Relaxed structures: P4/nmm SrTiN2(001) on F-43m ZnSe(110)

3 cells of SrTiN2(001) on 2 of ZnSe(110), with [100] along [1-10]; the film is strained by +2.9% and −2.9% in the plane and +0.2% along its normal. The learned potential PET-MAD placed the film on the substrate, for up to three pairs of terminations. DFT then relaxed up to 6 Å on each side of the interface, with the rest of the substrate held and the rest of the film rigid, and the same atoms of each slab alone.

The interface (36 N, 20 Se, 18 Sr, 18 Ti and 20 Zn atoms), relaxed in r2SCAN+rVV10:
112
Lattice="3.9914 0 0 0 11.2894 0 0 0 56" pbc="T T F"
Se 3.988 4.357 7.278
Se 3.988 10.001 7.278
Zn 1.991 3.236 7.91
Zn 1.991 8.88 7.91
Zn 0.001 5.633 9.347
Zn 0.001 11.277 9.347
Se 1.995 1.408 9.448
Se 1.995 7.052 9.448
Zn 1.997 2.833 11.446
Se 0.001 4.252 11.403
Zn 1.997 8.478 11.446
Se 0.001 9.897 11.403
Zn 0 0 13.416
Se 1.996 1.411 13.416
Zn 0 5.645 13.416
Se 1.996 7.056 13.416
Zn 1.996 2.822 15.412
Se 0 4.234 15.412
Zn 1.996 8.467 15.412
Se 0 9.878 15.412
Zn 0 0 17.407
Se 1.996 1.411 17.407
Zn 0 5.645 17.407
Se 1.996 7.056 17.407
Zn 1.996 2.822 19.403
Se 0 4.234 19.403
Zn 1.996 8.467 19.403
Se 0 9.878 19.403
Se 1.998 1.35 21.343
Zn 0.003 5.68 21.34
Se 1.998 7.082 21.407
Zn 0.003 11.21 21.498
Zn 2 2.749 23.302
Se 0.004 4.168 23.292
Zn 2.001 8.65 23.304
Se 0.005 9.969 23.596
Zn 0.005 6.01 24.756
Se 2.002 1.434 25.311
Se 2.001 7.142 25.356
Zn 0.007 0.443 26.197
Sr 2.003 9.35 27.904
N 0.007 0.033 28.083
Sr 2.003 5.777 28.13
Sr 2.003 2.158 28.208
N 0.007 3.938 28.34
N 0.007 7.661 28.349
Ti 0.007 0.078 29.972
Ti 0.007 3.9 30.13
Ti 0.007 7.672 30.127
N 2.003 0.119 30.487
N 2.003 3.861 30.677
N 2.003 7.674 30.684
N 0.007 1.939 30.814
N 0.007 5.773 30.902
N 0.007 9.59 30.886
Ti 2.003 1.974 31.396
Ti 2.003 5.773 31.422
Ti 2.003 9.552 31.396
N 2.003 2.002 33.227
N 2.003 5.765 33.227
N 2.003 9.529 33.227
Sr 0.007 0.122 33.339
Sr 0.007 3.885 33.339
Sr 0.007 7.648 33.339
Sr 2.003 2.003 35.83
Sr 2.003 5.767 35.83
Sr 2.003 9.53 35.83
N 0.007 0.121 35.941
N 0.007 3.884 35.941
N 0.007 7.647 35.941
Ti 0.007 0.121 37.77
Ti 0.007 3.884 37.77
Ti 0.007 7.647 37.77
N 2.003 0.121 38.314
N 2.003 3.884 38.314
N 2.003 7.647 38.314
N 0.007 2.002 38.564
N 0.007 5.765 38.564
N 0.007 9.528 38.564
Ti 2.003 2.003 39.108
Ti 2.003 5.766 39.108
Ti 2.003 9.529 39.108
N 2.003 2.002 40.937
N 2.003 5.765 40.937
N 2.003 9.529 40.937
Sr 0.007 0.122 41.048
Sr 0.007 3.885 41.048
Sr 0.007 7.648 41.048
Sr 2.003 2.003 43.54
Sr 2.003 5.767 43.54
Sr 2.003 9.53 43.54
N 0.007 0.121 43.651
N 0.007 3.884 43.651
N 0.007 7.647 43.651
Ti 0.007 0.123 45.479
Ti 0.007 3.886 45.479
Ti 0.007 7.649 45.479
N 2.001 0.122 45.987
N 2.001 3.885 45.987
N 2.001 7.648 45.987
N 0.006 2.004 46.291
N 0.006 5.767 46.291
N 0.006 9.53 46.291
Ti 2.003 2.004 46.801
Ti 2.003 5.767 46.801
Ti 2.003 9.53 46.801
N 2.002 2 48.617
N 2.002 5.763 48.617
N 2.002 9.526 48.617
Sr 0.011 0.125 48.776
Sr 0.011 3.888 48.776
Sr 0.011 7.651 48.776

The strained slab of P4/nmm SrTiN2(001) alone (36 N, 18 Sr and 18 Ti atoms), relaxed in r2SCAN+rVV10:
72
Lattice="3.9914 0 0 0 11.2894 0 0 0 34.56" pbc="T T F"
Sr 2.007 1.982 6.974
Sr 2.007 5.746 6.974
Sr 2.007 9.509 6.974
N 0.01 0.1 7.098
N 0.01 3.863 7.098
N 0.01 7.626 7.098
Ti 0.011 0.1 8.91
Ti 0.011 3.863 8.91
Ti 0.011 7.627 8.91
N 2.006 0.1 9.451
N 2.006 3.864 9.451
N 2.006 7.627 9.451
N 0.01 1.982 9.702
N 0.01 5.745 9.702
N 0.01 9.508 9.702
Ti 2.006 1.982 10.245
Ti 2.006 5.745 10.245
Ti 2.006 9.508 10.245
N 2.006 1.982 12.066
N 2.006 5.745 12.066
N 2.006 9.508 12.066
Sr 0.011 0.102 12.177
Sr 0.011 3.865 12.177
Sr 0.011 7.628 12.177
Sr 2.007 1.983 14.669
Sr 2.007 5.746 14.669
Sr 2.007 9.509 14.669
N 0.011 0.101 14.78
N 0.011 3.864 14.78
N 0.011 7.627 14.78
Ti 0.01 0.101 16.609
Ti 0.01 3.864 16.609
Ti 0.01 7.627 16.609
N 2.006 0.1 17.153
N 2.006 3.863 17.153
N 2.006 7.626 17.153
N 0.011 1.982 17.402
N 0.011 5.745 17.402
N 0.011 9.508 17.402
Ti 2.006 1.982 17.946
Ti 2.006 5.745 17.946
Ti 2.006 9.509 17.946
N 2.006 1.982 19.775
N 2.006 5.745 19.775
N 2.006 9.508 19.775
Sr 0.011 0.102 19.887
Sr 0.011 3.865 19.887
Sr 0.011 7.628 19.887
Sr 2.007 1.983 22.379
Sr 2.007 5.746 22.379
Sr 2.007 9.509 22.379
N 0.011 0.101 22.49
N 0.011 3.864 22.49
N 0.011 7.627 22.49
Ti 0.01 0.102 24.318
Ti 0.01 3.865 24.318
Ti 0.01 7.629 24.318
N 2.004 0.101 24.825
N 2.004 3.864 24.825
N 2.004 7.628 24.825
N 0.009 1.984 25.13
N 0.009 5.747 25.13
N 0.009 9.51 25.13
Ti 2.007 1.984 25.64
Ti 2.007 5.747 25.64
Ti 2.007 9.51 25.64
N 2.005 1.979 27.455
N 2.005 5.742 27.455
N 2.005 9.505 27.455
Sr 0.014 0.104 27.615
Sr 0.014 3.868 27.615
Sr 0.014 7.631 27.615
